Relaxed structures: amorphous Y0.6Al0.4O1.29N0.14 on 4H-SiC

The learned potential PET-MAD made the insulator by melting and quenching. DFT then relaxed each cell, the stacks only partly.

A periodic stack with two interfaces, and hydrogen caps where the channel is cut (Al17C120H24N8O63Si120Y25), relaxed in r2SCAN:
377
Lattice="9.2284 5.328 0 -9.2284 5.328 0 0 0 45.1641" pbc="T T T"
Si 1.528 2.644 0.028
Si -1.579 2.712 0.021
Si -0.027 5.388 0.023
Si 6.27 5.374 -0.004
Si -1.535 8.03 0.005
Si 1.55 8.026 0.203
C -4.601 4.415 0.535
C 4.615 4.505 0.523
C -0.022 1.779 0.593
C 3.094 1.804 0.606
C 1.49 4.428 0.623
C -1.554 4.492 0.6
C -3.09 7.128 0.584
C -3.067 1.794 0.651
C -7.655 4.484 0.67
C -0.012 7.133 0.688
C 3.066 7.084 0.67
C -1.495 9.772 0.663
Si -3.078 1.78 2.511
Si -0.008 1.773 2.503
Si -4.608 4.43 2.467
Si 1.529 4.438 2.517
Si -7.683 4.453 2.537
Si -1.544 4.452 2.504
Si 4.613 4.457 2.473
Si -6.145 7.107 2.503
Si -3.082 7.104 2.49
Si -0.009 7.106 2.545
Si 3.085 7.094 2.53
Si -1.528 9.769 2.525
C -1.538 0.888 3.142
C 1.538 0.888 3.142
C -6.152 3.552 3.142
C -3.076 3.552 3.142
C 0 3.552 3.142
C 3.076 3.552 3.142
C 6.152 3.552 3.142
C -4.614 6.216 3.142
C -1.538 6.216 3.142
C 1.538 6.216 3.142
C 4.614 6.216 3.142
C 0 8.88 3.142
Si -1.538 0.888 5.036
Si 1.538 0.888 5.036
Si -6.152 3.552 5.036
Si -3.076 3.552 5.036
Si 0 3.552 5.036
Si 3.076 3.552 5.036
Si 6.152 3.552 5.036
Si -4.614 6.216 5.036
Si -1.538 6.216 5.036
Si 1.538 6.216 5.036
Si 4.614 6.216 5.036
Si 0 8.88 5.036
C -3.076 1.776 5.666
C 0 1.776 5.666
C 3.076 1.776 5.666
C -7.69 4.44 5.666
C -4.614 4.44 5.666
C -1.538 4.44 5.666
C 1.538 4.44 5.666
C 4.614 4.44 5.666
C 7.69 4.44 5.666
C -3.076 7.104 5.666
C 0 7.104 5.666
C 3.076 7.104 5.666
Si -3.076 1.776 7.554
Si 0 1.776 7.554
Si 3.076 1.776 7.554
Si -7.69 4.44 7.554
Si -4.614 4.44 7.554
Si -1.538 4.44 7.554
Si 1.538 4.44 7.554
Si 4.614 4.44 7.554
Si 7.69 4.44 7.554
Si -3.076 7.104 7.554
Si 0 7.104 7.554
Si 3.076 7.104 7.554
C 0 0 8.178
C -4.614 2.664 8.178
C -1.538 2.664 8.178
C 1.538 2.664 8.178
C 4.614 2.664 8.178
C -6.152 5.328 8.178
C -3.076 5.328 8.178
C 0 5.328 8.178
C 3.076 5.328 8.178
C 6.152 5.328 8.178
C -1.538 7.992 8.178
C 1.538 7.992 8.178
Si 0 0 10.071
Si -4.614 2.664 10.071
Si -1.538 2.664 10.071
Si 1.538 2.664 10.071
Si 4.614 2.664 10.071
Si -6.152 5.328 10.071
Si -3.076 5.328 10.071
Si 0 5.328 10.071
Si 3.076 5.328 10.071
Si 6.152 5.328 10.071
Si -1.538 7.992 10.071
Si 1.538 7.992 10.071
C -3.076 1.776 10.702
C 0 1.776 10.702
C 3.076 1.776 10.702
C -7.69 4.44 10.702
C -4.614 4.44 10.702
C -1.538 4.44 10.702
C 1.538 4.44 10.702
C 4.614 4.44 10.702
C 7.69 4.44 10.702
C -3.076 7.104 10.702
C 0 7.104 10.702
C 3.076 7.104 10.702
H -3.076 1.776 11.772
H 0 1.776 11.772
H 3.076 1.776 11.772
H -7.69 4.44 11.772
H -4.614 4.44 11.772
H -1.538 4.44 11.772
H 1.538 4.44 11.772
H 4.614 4.44 11.772
H 7.69 4.44 11.772
H -3.076 7.104 11.772
H 0 7.104 11.772
H 3.076 7.104 11.772
H -3.076 1.776 15.632
H 0 1.776 15.632
H 3.076 1.776 15.632
H -7.69 4.44 15.632
H -4.614 4.44 15.632
H -1.538 4.44 15.632
H 1.538 4.44 15.632
H 4.614 4.44 15.632
H 7.69 4.44 15.632
H -3.076 7.104 15.632
H 0 7.104 15.632
H 3.076 7.104 15.632
C -3.076 1.776 16.702
C 0 1.776 16.702
C 3.076 1.776 16.702
C -7.69 4.44 16.702
C -4.614 4.44 16.702
C -1.538 4.44 16.702
C 1.538 4.44 16.702
C 4.614 4.44 16.702
C 7.69 4.44 16.702
C -3.076 7.104 16.702
C 0 7.104 16.702
C 3.076 7.104 16.702
Si 0 0 17.333
Si -4.614 2.664 17.333
Si -1.538 2.664 17.333
Si 1.538 2.664 17.333
Si 4.614 2.664 17.333
Si -6.152 5.328 17.333
Si -3.076 5.328 17.333
Si 0 5.328 17.333
Si 3.076 5.328 17.333
Si 6.152 5.328 17.333
Si -1.538 7.992 17.333
Si 1.538 7.992 17.333
C 0 0 19.227
C -4.614 2.664 19.227
C -1.538 2.664 19.227
C 1.538 2.664 19.227
C 4.614 2.664 19.227
C -6.152 5.328 19.227
C -3.076 5.328 19.227
C 0 5.328 19.227
C 3.076 5.328 19.227
C 6.152 5.328 19.227
C -1.538 7.992 19.227
C 1.538 7.992 19.227
Si -3.076 1.776 19.85
Si 0 1.776 19.85
Si 3.076 1.776 19.85
Si -7.69 4.44 19.85
Si -4.614 4.44 19.85
Si -1.538 4.44 19.85
Si 1.538 4.44 19.85
Si 4.614 4.44 19.85
Si 7.69 4.44 19.85
Si -3.076 7.104 19.85
Si 0 7.104 19.85
Si 3.076 7.104 19.85
C -3.076 1.776 21.738
C 0 1.776 21.738
C 3.076 1.776 21.738
C -7.69 4.44 21.738
C -4.614 4.44 21.738
C -1.538 4.44 21.738
C 1.538 4.44 21.738
C 4.614 4.44 21.738
C 7.69 4.44 21.738
C -3.076 7.104 21.738
C 0 7.104 21.738
C 3.076 7.104 21.738
Si -1.538 0.888 22.369
Si 1.538 0.888 22.369
Si -6.152 3.552 22.369
Si -3.076 3.552 22.369
Si 0 3.552 22.369
Si 3.076 3.552 22.369
Si 6.152 3.552 22.369
Si -4.614 6.216 22.369
Si -1.538 6.216 22.369
Si 1.538 6.216 22.369
Si 4.614 6.216 22.369
Si 0 8.88 22.369
C -1.538 0.888 24.262
C 1.538 0.888 24.262
C -6.152 3.552 24.262
C -3.076 3.552 24.262
C 0 3.552 24.262
C 3.076 3.552 24.262
C 6.152 3.552 24.262
C -4.614 6.216 24.262
C -1.538 6.216 24.262
C 1.538 6.216 24.262
C 4.614 6.216 24.262
C 0 8.88 24.262
Si 3.065 1.77 24.848
Si 0.004 1.78 24.872
Si -4.611 4.427 24.902
Si -1.537 4.431 24.91
Si 1.53 4.438 24.922
Si 7.688 4.439 24.891
Si 4.618 4.451 24.867
Si -3.072 7.096 24.858
Si 0.015 7.097 24.914
Si 3.067 7.101 24.927
Si 6.149 7.091 24.911
Si 1.538 9.767 24.895
C 0.013 1.769 26.719
C -4.605 4.414 26.784
C -1.538 4.415 26.81
C 1.529 4.408 26.81
C 4.619 4.443 26.789
C -7.697 4.455 26.779
C -6.163 7.077 26.761
C -3.068 7.077 26.816
C 0.024 7.069 26.817
C 3.06 7.088 26.822
C 6.139 7.058 26.804
C -1.549 9.739 26.761
Si 4.595 2.657 27.019
Si -1.528 2.608 27.344
Si 9.192 5.342 27.34
Si -6.133 5.3 27.399
Si -1.493 7.978 27.388
Si 4.603 7.961 27.435
Si 1.525 2.635 27.452
Si -3.076 5.273 27.468
Si 0.007 5.276 27.479
Si 3.049 5.293 27.518
Si 6.167 5.28 27.522
Si 1.545 8.025 27.453
O -0.221 0.127 28.955
O -1.466 2.443 28.966
O -6.1 5.334 29.02
O -1.502 7.895 29.017
O 1.589 2.502 29.06
O -0.034 5.218 29.146
O -3.055 5.285 29.099
O 4.58 7.986 29.073
O 1.457 8.254 29.085
N 3.14 5.173 29.171
N 6.212 5.179 29.265
Al 7.61 6.22 29.991
Y -3.197 8.452 30.243
Y -7.855 5.021 30.404
Y 0.172 7.144 30.428
Y -4.625 4.419 30.512
Y 4.481 6.303 30.494
Y -1.338 3.922 30.554
Y 2.135 3.882 30.642
O -2.584 1.969 31.15
O 8.53 5.555 31.446
O 4.317 3.869 31.495
O 1.535 5.836 31.541
O 0.287 2.818 31.76
O -6.184 5.194 31.798
O -1.838 7.79 31.797
O 0.839 8.697 31.813
N -2.889 4.721 31.912
O 4.117 7.924 32.107
Al -0.156 1.419 32.714
Y -3.16 2.869 33.082
Y -0.85 9.264 33.109
Al 4.31 3.862 33.284
Al 1.427 5.699 33.28
Y 2.553 8.926 33.262
Y -2.51 6.232 33.369
O -0.271 5.244 33.515
O -8.321 5.589 33.597
O 2.733 4.568 33.686
O 5.927 4.597 33.718
O -1.531 1.425 33.842
O -4.539 7.557 34.016
O 1.299 7.27 34.204
Al 6.516 5.868 34.796
O -1.459 7.718 34.804
O -2.314 4.406 34.916
Al -0.528 4.467 35.049
Y -6.726 6.349 35.037
O 5.378 7.198 35.12
O 0.569 3.133 35.455
N -5.915 4.313 35.522
Al 0.117 7.228 35.599
Y -3.512 8.457 35.836
O 4.358 4.838 36.025
O 7.201 4.921 36.099
O 0.122 5.579 36.266
Al 4.289 6.521 36.381
O 3.4 2.275 36.547
O 0.632 0.645 36.581
Y -3.479 3.738 36.65
Al -0.03 2.26 36.835
O 2.629 6.868 36.758
Al 2.312 8.671 36.764
Y 2.275 4.408 36.871
N 0.446 8.475 36.907
Al -0.538 9.992 37.001
O -1.553 2.789 37.513
O 5.077 7.287 37.729
O -3.359 7.273 37.793
Al -5.095 7.545 38.13
O 1.019 2.727 38.209
O -6.629 3.925 38.521
O 3.958 3.876 38.476
O -3.603 4.7 38.695
O 8.356 5.254 38.656
Y -7.917 5.935 38.927
O 1.835 5.239 39.103
Al -2.774 6.255 39.123
Y 6.512 6.463 39.086
Y 0.889 7.164 39.065
O -1.052 5.995 39.315
O -5.709 6.377 39.261
Al -5.234 4.638 39.383
Y -0.363 3.902 39.48
Al 3.395 4.721 39.845
O 4.757 5.766 40.357
O -1.895 2.455 40.614
O -3.243 6.75 40.744
O -8.052 5.937 41.003
O -5.271 4.416 41.096
O 3.241 3.614 41.239
N 0.837 7.404 41.257
O 0.483 3.727 41.403
Y -5.157 6.751 41.895
Y -1.406 6.691 42.064
Y -3.429 3.487 42.226
Y 1.78 9.505 42.19
Y -0.314 1.716 42.281
Al 1.916 3.878 42.415
Y 4.734 5.321 42.528
Al 1.408 6.579 42.801
N 2.635 5.309 43.363
O -3.061 5.401 43.38
N 4.585 7.571 43.37
O 1.503 2.581 43.518
O -1.659 2.835 43.547
O 4.587 2.831 43.458
O -9.023 5.281 43.52
O -6.1 5.423 43.488
O -0.002 5.633 43.52
O 6.537 5.396 43.553
O -1.526 8.057 43.551
O 1.587 8.023 43.747
Si 4.623 2.72 45.102
Si 2.972 5.346 45.124
Si -6.121 5.354 45.138
Si -3.087 5.364 45.075
Si 4.597 7.894 45.05
Si 0.033 10.634 45.156

A periodic stack with two interfaces, and hydrogen caps where the channel is cut (Al17C120H24N8O63Si120Y25), relaxed in r2SCAN:
377
Lattice="9.2284 5.328 0 -9.2284 5.328 0 0 0 45.5296" pbc="T T T"
Si 3.179 5.322 0.033
Si 6.196 5.293 -0.004
Si -1.515 7.97 0.024
Si 0.039 5.301 0.053
Si 1.56 7.978 0.097
C -3.089 7.105 0.538
C 0.013 1.751 0.557
C 3.077 1.809 0.629
C -7.665 4.446 0.605
C -1.535 4.445 0.615
C 1.593 4.449 0.623
C -4.614 4.457 0.57
C 6.149 7.095 0.587
C -1.503 9.748 0.628
C 4.661 4.426 0.662
C 0.016 7.087 0.66
C 3.09 7.09 0.657
Si 0.003 1.764 2.485
Si 3.077 1.784 2.514
Si -7.687 4.446 2.51
Si -4.612 4.444 2.493
Si -1.543 4.441 2.505
Si 1.551 4.44 2.52
Si 4.622 4.434 2.529
Si -3.082 7.104 2.486
Si 0.001 7.099 2.537
Si 3.079 7.098 2.537
Si 6.15 7.102 2.495
Si -1.53 9.766 2.513
C -1.538 0.888 3.142
C 1.538 0.888 3.142
C -6.152 3.552 3.142
C -3.076 3.552 3.142
C 0 3.552 3.142
C 3.076 3.552 3.142
C 6.152 3.552 3.142
C -4.614 6.216 3.142
C -1.538 6.216 3.142
C 1.538 6.216 3.142
C 4.614 6.216 3.142
C 0 8.88 3.142
Si -1.538 0.888 5.036
Si 1.538 0.888 5.036
Si -6.152 3.552 5.036
Si -3.076 3.552 5.036
Si 0 3.552 5.036
Si 3.076 3.552 5.036
Si 6.152 3.552 5.036
Si -4.614 6.216 5.036
Si -1.538 6.216 5.036
Si 1.538 6.216 5.036
Si 4.614 6.216 5.036
Si 0 8.88 5.036
C -3.076 1.776 5.666
C 0 1.776 5.666
C 3.076 1.776 5.666
C -7.69 4.44 5.666
C -4.614 4.44 5.666
C -1.538 4.44 5.666
C 1.538 4.44 5.666
C 4.614 4.44 5.666
C 7.69 4.44 5.666
C -3.076 7.104 5.666
C 0 7.104 5.666
C 3.076 7.104 5.666
Si -3.076 1.776 7.554
Si 0 1.776 7.554
Si 3.076 1.776 7.554
Si -7.69 4.44 7.554
Si -4.614 4.44 7.554
Si -1.538 4.44 7.554
Si 1.538 4.44 7.554
Si 4.614 4.44 7.554
Si 7.69 4.44 7.554
Si -3.076 7.104 7.554
Si 0 7.104 7.554
Si 3.076 7.104 7.554
C 0 0 8.178
C -4.614 2.664 8.178
C -1.538 2.664 8.178
C 1.538 2.664 8.178
C 4.614 2.664 8.178
C -6.152 5.328 8.178
C -3.076 5.328 8.178
C 0 5.328 8.178
C 3.076 5.328 8.178
C 6.152 5.328 8.178
C -1.538 7.992 8.178
C 1.538 7.992 8.178
Si 0 0 10.071
Si -4.614 2.664 10.071
Si -1.538 2.664 10.071
Si 1.538 2.664 10.071
Si 4.614 2.664 10.071
Si -6.152 5.328 10.071
Si -3.076 5.328 10.071
Si 0 5.328 10.071
Si 3.076 5.328 10.071
Si 6.152 5.328 10.071
Si -1.538 7.992 10.071
Si 1.538 7.992 10.071
C -3.076 1.776 10.702
C 0 1.776 10.702
C 3.076 1.776 10.702
C -7.69 4.44 10.702
C -4.614 4.44 10.702
C -1.538 4.44 10.702
C 1.538 4.44 10.702
C 4.614 4.44 10.702
C 7.69 4.44 10.702
C -3.076 7.104 10.702
C 0 7.104 10.702
C 3.076 7.104 10.702
H -3.076 1.776 11.772
H 0 1.776 11.772
H 3.076 1.776 11.772
H -7.69 4.44 11.772
H -4.614 4.44 11.772
H -1.538 4.44 11.772
H 1.538 4.44 11.772
H 4.614 4.44 11.772
H 7.69 4.44 11.772
H -3.076 7.104 11.772
H 0 7.104 11.772
H 3.076 7.104 11.772
H -3.076 1.776 15.632
H 0 1.776 15.632
H 3.076 1.776 15.632
H -7.69 4.44 15.632
H -4.614 4.44 15.632
H -1.538 4.44 15.632
H 1.538 4.44 15.632
H 4.614 4.44 15.632
H 7.69 4.44 15.632
H -3.076 7.104 15.632
H 0 7.104 15.632
H 3.076 7.104 15.632
C -3.076 1.776 16.702
C 0 1.776 16.702
C 3.076 1.776 16.702
C -7.69 4.44 16.702
C -4.614 4.44 16.702
C -1.538 4.44 16.702
C 1.538 4.44 16.702
C 4.614 4.44 16.702
C 7.69 4.44 16.702
C -3.076 7.104 16.702
C 0 7.104 16.702
C 3.076 7.104 16.702
Si 0 0 17.333
Si -4.614 2.664 17.333
Si -1.538 2.664 17.333
Si 1.538 2.664 17.333
Si 4.614 2.664 17.333
Si -6.152 5.328 17.333
Si -3.076 5.328 17.333
Si 0 5.328 17.333
Si 3.076 5.328 17.333
Si 6.152 5.328 17.333
Si -1.538 7.992 17.333
Si 1.538 7.992 17.333
C 0 0 19.227
C -4.614 2.664 19.227
C -1.538 2.664 19.227
C 1.538 2.664 19.227
C 4.614 2.664 19.227
C -6.152 5.328 19.227
C -3.076 5.328 19.227
C 0 5.328 19.227
C 3.076 5.328 19.227
C 6.152 5.328 19.227
C -1.538 7.992 19.227
C 1.538 7.992 19.227
Si -3.076 1.776 19.85
Si 0 1.776 19.85
Si 3.076 1.776 19.85
Si -7.69 4.44 19.85
Si -4.614 4.44 19.85
Si -1.538 4.44 19.85
Si 1.538 4.44 19.85
Si 4.614 4.44 19.85
Si 7.69 4.44 19.85
Si -3.076 7.104 19.85
Si 0 7.104 19.85
Si 3.076 7.104 19.85
C -3.076 1.776 21.738
C 0 1.776 21.738
C 3.076 1.776 21.738
C -7.69 4.44 21.738
C -4.614 4.44 21.738
C -1.538 4.44 21.738
C 1.538 4.44 21.738
C 4.614 4.44 21.738
C 7.69 4.44 21.738
C -3.076 7.104 21.738
C 0 7.104 21.738
C 3.076 7.104 21.738
Si -1.538 0.888 22.369
Si 1.538 0.888 22.369
Si -6.152 3.552 22.369
Si -3.076 3.552 22.369
Si 0 3.552 22.369
Si 3.076 3.552 22.369
Si 6.152 3.552 22.369
Si -4.614 6.216 22.369
Si -1.538 6.216 22.369
Si 1.538 6.216 22.369
Si 4.614 6.216 22.369
Si 0 8.88 22.369
C -1.538 0.888 24.262
C 1.538 0.888 24.262
C -6.152 3.552 24.262
C -3.076 3.552 24.262
C 0 3.552 24.262
C 3.076 3.552 24.262
C 6.152 3.552 24.262
C -4.614 6.216 24.262
C -1.538 6.216 24.262
C 1.538 6.216 24.262
C 4.614 6.216 24.262
C 0 8.88 24.262
Si -0.007 1.783 24.906
Si 3.077 1.786 24.885
Si -4.623 4.434 24.875
Si -1.534 4.439 24.912
Si 1.533 4.443 24.921
Si 4.608 4.441 24.907
Si -3.077 7.107 24.874
Si 0.01 7.093 24.899
Si 3.067 7.1 24.925
Si 6.15 7.099 24.923
Si -1.537 9.765 24.898
Si 1.529 9.764 24.873
C -4.659 4.438 26.744
C -3.079 7.11 26.745
C 1.499 9.776 26.745
C -0.025 1.799 26.805
C 3.071 1.802 26.773
C -1.554 4.445 26.822
C 1.518 4.439 26.822
C 4.597 4.438 26.8
C 0.02 7.08 26.778
C 3.038 7.096 26.84
C 6.137 7.085 26.838
C -1.536 9.748 26.796
Si -3.117 5.338 27.309
Si -6.218 5.355 27.288
Si -0.019 0.026 27.389
Si 1.532 2.67 27.432
Si 6.148 5.282 27.43
Si -1.511 7.942 27.358
Si -4.597 7.992 27.416
Si 1.502 8.025 27.449
Si -1.573 2.674 27.479
Si -0.01 5.326 27.528
Si 3.058 5.31 27.476
Si 4.575 7.976 27.471
O 0.071 0.122 29.037
O -3.321 5.31 28.954
O -6.274 5.355 28.959
O -1.431 7.753 28.976
O -1.563 2.727 29.144
O 1.584 2.666 29.082
O 6.169 5.124 29.068
O 3.039 5.232 29.124
O -4.487 7.949 29.06
O 1.29 8.232 29.102
N -4.697 2.78 29.159
N 0.009 5.367 29.28
Al -4.829 4.505 29.509
Al 1.626 4.899 30.146
Al 1.02 9.747 30.138
Al -0.083 7.148 30.242
Y -1.903 4.691 30.512
Y 5.348 6.561 30.497
Y -2.735 8.644 30.457
Y -0.036 1.891 30.558
Y 3.326 1.957 30.586
O -0.244 8.826 31.041
O -4.883 5.191 31.111
O 1.387 6.424 31.164
O -1.628 6.619 31.403
O 1.775 3.611 31.457
N -7.785 5.645 31.559
N 7.289 6.04 31.831
O -3.533 3.086 31.948
O 4.051 5.798 32.079
N -4.247 8.047 32.07
O -0.966 3.416 32.169
Al -4.935 4.033 32.375
Al 2.567 6.614 32.424
Al -2.207 2.245 32.822
Y -0.467 10.097 32.868
O 3.083 8.204 33.059
Y 0.741 3.855 33.5
Y 4.196 4.135 33.527
Y -2.653 7.112 33.545
Y -6.931 6.042 33.655
O 1.824 5.799 33.819
O -4.839 5.015 33.856
O -0.737 8.141 33.888
O 0.125 1.516 34
O 2.554 2.803 34.371
O -2.726 2.389 34.557
O 5.743 3.386 34.857
Y 1.09 7.61 34.914
O -7.59 4.479 35.038
Y -4.684 3.241 35.119
O -2.532 5.93 35.526
O -0.165 4.116 35.703
Y -0.927 1.949 35.86
O 3.719 4.81 36.343
O 2.907 7.757 36.406
Al -1.062 5.47 36.461
Y 2.54 2.931 36.591
O 0.067 6.811 36.684
O 7.373 5.553 36.822
Y 5.73 4.143 36.875
O -4.546 4.54 37.025
Al -3.568 6.055 36.988
Y -6.959 4.564 37.103
O 1.154 1.222 37.166
O -4.729 7.344 37.427
Y 3.011 6.072 37.978
O -1.319 2.708 38.128
N -2.08 5.684 38.134
O 0.753 9.284 38.426
Y -0.58 0.369 38.615
O 2.072 3.695 38.605
Y -3.145 3.664 38.661
Y -0.556 7.555 38.672
O 4.504 7.424 38.918
O 4.615 4.552 38.962
O -1.971 9.345 39.267
O 1.193 6.43 39.413
Y 0.182 3.56 39.581
Y 3.66 2.726 39.922
Al 5.861 4.595 40.2
O -0.377 1.603 40.445
Al 4.627 7.352 40.669
O -3.368 3.415 40.951
Al 1.549 7.124 40.966
O 5.268 3.392 41.379
N 5.544 5.955 41.431
O -5.506 6.337 41.451
N 3.104 7.993 41.486
O 2.288 3.2 41.593
O -0.376 4.263 41.598
O -0.005 7.848 41.581
Y -1.83 1.883 42.016
O 1.822 5.841 42.138
Y -4.909 4.478 42.386
Al 1.169 4.233 42.619
Y -1.361 5.969 42.558
Al 3.022 1.981 42.836
Al 5.029 4.54 42.785
Al 2.963 6.991 43.082
Al 0.086 8.693 43.141
O 4.384 2.885 43.81
O -3.08 5.317 43.773
O 0.026 10.321 43.803
O -1.535 2.696 43.901
O 1.621 2.813 43.861
O 6.249 5.108 43.915
O 0.112 5.204 43.944
O 3.495 5.439 43.909
O -6.168 5.671 43.87
O -1.305 7.85 43.898
O 1.554 7.93 43.944
O 4.325 8.012 43.895
Si -3.07 5.317 45.446
Si 0.014 10.608 45.445
Si -1.536 2.663 45.497
Si 1.541 2.686 45.523
Si 4.59 2.702 45.475
Si -6.156 5.392 45.506
Si 4.599 7.994 45.524
